Relaxed structures: Fm-3m ZrN(100) on R-3m KLaTe2(10-14)

9 cells of ZrN(100) on 2 of KLaTe2(10-14), with [01-1] along [1-210]; the film is strained by +0.2% and −3.4% in the plane and +0.7% along its normal. The learned potential PET-MAD placed the film on the substrate, for up to three pairs of terminations. DFT then relaxed up to 6 Å on each side of the interface, with the rest of the substrate held and the rest of the film rigid, and the same atoms of each slab alone.

The interface (12 K, 12 La, 54 N, 24 Te and 54 Zr atoms), relaxed in r2SCAN+rVV10:
156
Lattice="9.3835 0 0 0 9.7339 0 0 0 44.8" pbc="T T F"
Te 0.005 1.091 6.551
Te 4.697 1.091 6.551
K 2.351 8.154 6.699
K 7.042 8.154 6.699
La 2.349 3.167 6.932
La 7.04 3.167 6.932
Te 0 5.429 6.857
Te 4.691 5.429 6.857
K 0 0.673 10.073
K 4.692 0.673 10.073
Te 2.345 3.317 10.053
Te 7.037 3.317 10.053
La 0.001 5.57 10.081
La 4.692 5.57 10.081
Te 2.341 7.782 10.218
Te 7.033 7.782 10.218
Te 0 5.584 13.328
Te 4.692 5.584 13.328
K 2.346 2.95 13.463
K 7.038 2.95 13.463
La 2.346 7.816 13.463
La 7.038 7.816 13.463
Te 0 0.315 13.598
Te 4.692 0.315 13.598
Te 2.346 7.846 16.704
Te 7.038 7.846 16.704
La 0 0.344 16.839
La 4.692 0.344 16.839
K 0 5.211 16.839
K 4.692 5.211 16.839
Te 2.346 2.576 16.973
Te 7.038 2.576 16.973
Te 4.721 0.386 20.052
Te 9.366 0.387 20.052
K 2.353 7.455 20.126
La 2.352 2.625 20.21
K 7.044 7.424 20.227
La 7.044 2.666 20.25
Te 0.021 4.833 20.366
Te 4.685 4.833 20.365
K 4.767 9.664 23.339
K 9.335 9.664 23.34
Te 2.359 2.439 23.487
Te 2.36 7.224 23.534
Te 7.05 2.709 23.668
La 0.234 4.854 23.666
La 4.485 4.854 23.665
Te 7.051 6.925 23.803
Zr 2.362 3.238 26.434
N 0.759 4.872 26.406
N 3.966 4.872 26.405
Zr 2.363 6.495 26.439
N 0.782 1.585 26.64
N 3.943 1.585 26.64
Zr 5.521 3.213 26.609
Zr 8.588 3.213 26.61
Zr 5.527 6.521 26.598
Zr 8.582 6.521 26.599
N 0.777 8.149 26.645
N 3.949 8.149 26.645
Zr 2.363 0 26.697
N 7.055 1.581 26.732
N 7.055 4.856 26.699
Zr 5.507 0.002 26.797
Zr 8.602 0.002 26.797
N 7.055 8.17 26.758
N 2.363 0.001 28.843
N 2.363 3.254 28.812
N 5.484 3.263 28.848
N 8.626 3.263 28.848
Zr 0.822 4.871 28.799
Zr 3.905 4.871 28.799
N 2.363 6.487 28.823
N 5.481 0.002 28.904
N 8.629 0.002 28.904
Zr 7.055 4.869 28.925
N 5.486 6.475 28.853
N 8.624 6.475 28.853
Zr 0.819 1.664 28.952
Zr 3.908 1.664 28.952
Zr 7.055 1.654 28.991
Zr 0.818 8.072 28.953
Zr 3.908 8.072 28.953
Zr 7.055 8.083 28.992
Zr 2.363 0.002 31.213
Zr 5.491 0.002 31.213
Zr 8.619 0.002 31.213
N 0.799 1.625 31.213
N 3.927 1.625 31.213
N 7.055 1.625 31.213
Zr 2.363 3.247 31.213
Zr 5.491 3.247 31.213
Zr 8.619 3.247 31.213
N 0.799 4.869 31.213
N 3.927 4.869 31.213
N 7.055 4.869 31.213
Zr 2.363 6.492 31.213
Zr 5.491 6.492 31.213
Zr 8.619 6.492 31.213
N 0.799 8.114 31.213
N 3.927 8.114 31.213
N 7.055 8.114 31.213
N 2.363 0.002 33.519
N 5.491 0.002 33.519
N 8.619 0.002 33.519
Zr 0.799 1.625 33.519
Zr 3.927 1.625 33.519
Zr 7.055 1.625 33.519
N 2.363 3.247 33.519
N 5.491 3.247 33.519
N 8.619 3.247 33.519
Zr 0.799 4.869 33.519
Zr 3.927 4.869 33.519
Zr 7.055 4.869 33.519
N 2.363 6.492 33.519
N 5.491 6.492 33.519
N 8.619 6.492 33.519
Zr 0.799 8.114 33.519
Zr 3.927 8.114 33.519
Zr 7.055 8.114 33.519
Zr 2.362 0.001 35.805
Zr 5.49 0.001 35.805
Zr 8.618 0.001 35.805
N 0.8 1.623 35.839
N 3.928 1.623 35.839
N 7.056 1.623 35.839
Zr 2.362 3.245 35.805
Zr 5.49 3.245 35.805
Zr 8.618 3.245 35.805
N 0.8 4.868 35.839
N 3.928 4.868 35.839
N 7.056 4.868 35.839
Zr 2.362 6.49 35.805
Zr 5.49 6.49 35.805
Zr 8.618 6.49 35.805
N 0.8 8.113 35.839
N 3.928 8.113 35.839
N 7.056 8.113 35.839
Zr 0.8 1.625 38.005
Zr 3.928 1.625 38.005
Zr 7.056 1.625 38.005
Zr 0.8 4.869 38.005
Zr 3.928 4.869 38.005
Zr 7.056 4.869 38.005
Zr 0.8 8.114 38.005
Zr 3.928 8.114 38.005
Zr 7.056 8.114 38.005
N 2.366 0.003 38.219
N 5.494 0.003 38.219
N 8.622 0.003 38.219
N 2.366 3.248 38.219
N 5.494 3.248 38.219
N 8.622 3.248 38.219
N 2.366 6.492 38.219
N 5.494 6.492 38.219
N 8.622 6.492 38.219

The strained slab of Fm-3m ZrN(100) alone (54 N and 54 Zr atoms), relaxed in r2SCAN+rVV10:
108
Lattice="9.3835 0 0 0 9.7339 0 0 0 25.6" pbc="T T F"
N 0.801 1.634 6.995
N 3.929 1.634 6.995
N 7.057 1.635 6.995
N 0.801 4.879 6.995
N 3.929 4.879 6.995
N 7.057 4.879 6.995
N 0.801 8.124 6.995
N 3.929 8.124 6.995
N 7.057 8.124 6.994
Zr 2.365 0.012 7.169
Zr 5.493 0.012 7.17
Zr 8.62 0.012 7.17
Zr 2.365 3.257 7.17
Zr 5.493 3.257 7.169
Zr 8.621 3.257 7.169
Zr 2.365 6.501 7.169
Zr 5.493 6.502 7.169
Zr 8.62 6.502 7.169
N 2.365 0.012 9.336
N 5.492 0.012 9.336
N 8.62 0.012 9.337
N 2.365 3.257 9.337
N 5.493 3.257 9.336
N 8.62 3.257 9.336
N 2.365 6.502 9.336
N 5.492 6.501 9.336
N 8.621 6.501 9.336
Zr 0.801 1.635 9.388
Zr 3.929 1.635 9.388
Zr 7.057 1.634 9.388
Zr 0.801 4.879 9.388
Zr 3.929 4.879 9.388
Zr 7.056 4.879 9.388
Zr 0.801 8.124 9.388
Zr 3.929 8.124 9.388
Zr 7.057 8.124 9.388
Zr 2.365 0.012 11.648
Zr 5.492 0.012 11.648
Zr 8.62 0.012 11.648
N 0.801 1.634 11.648
N 3.929 1.634 11.648
N 7.056 1.634 11.648
Zr 2.365 3.257 11.648
Zr 5.492 3.257 11.648
Zr 8.62 3.257 11.648
N 0.801 4.879 11.648
N 3.929 4.879 11.648
N 7.056 4.879 11.648
Zr 2.365 6.501 11.648
Zr 5.492 6.501 11.648
Zr 8.62 6.501 11.648
N 0.801 8.124 11.648
N 3.929 8.124 11.648
N 7.056 8.124 11.648
N 2.365 0.012 13.954
N 5.492 0.012 13.954
N 8.62 0.012 13.954
Zr 0.801 1.634 13.954
Zr 3.929 1.634 13.954
Zr 7.056 1.634 13.954
N 2.365 3.257 13.954
N 5.492 3.257 13.954
N 8.62 3.257 13.954
Zr 0.801 4.879 13.954
Zr 3.929 4.879 13.954
Zr 7.056 4.879 13.954
N 2.365 6.501 13.954
N 5.492 6.501 13.954
N 8.62 6.501 13.954
Zr 0.801 8.124 13.954
Zr 3.929 8.124 13.954
Zr 7.056 8.124 13.954
Zr 2.364 0.01 16.24
Zr 5.492 0.01 16.24
Zr 8.619 0.01 16.24
Zr 2.364 3.255 16.24
Zr 5.492 3.255 16.24
Zr 8.619 3.255 16.24
Zr 2.364 6.5 16.24
Zr 5.492 6.5 16.24
Zr 8.619 6.5 16.24
N 0.802 1.633 16.273
N 3.93 1.633 16.273
N 7.058 1.633 16.273
N 0.802 4.878 16.273
N 3.93 4.878 16.273
N 7.058 4.878 16.273
N 0.802 8.122 16.273
N 3.93 8.122 16.273
N 7.058 8.122 16.273
Zr 0.802 1.634 18.44
Zr 3.93 1.634 18.44
Zr 7.058 1.634 18.44
Zr 0.802 4.879 18.44
Zr 3.93 4.879 18.44
Zr 7.058 4.879 18.44
Zr 0.802 8.124 18.44
Zr 3.93 8.124 18.44
Zr 7.058 8.124 18.44
N 2.368 0.013 18.654
N 5.496 0.013 18.654
N 8.624 0.013 18.654
N 2.368 3.257 18.654
N 5.496 3.257 18.654
N 8.624 3.257 18.654
N 2.368 6.502 18.654
N 5.496 6.502 18.654
N 8.624 6.502 18.654
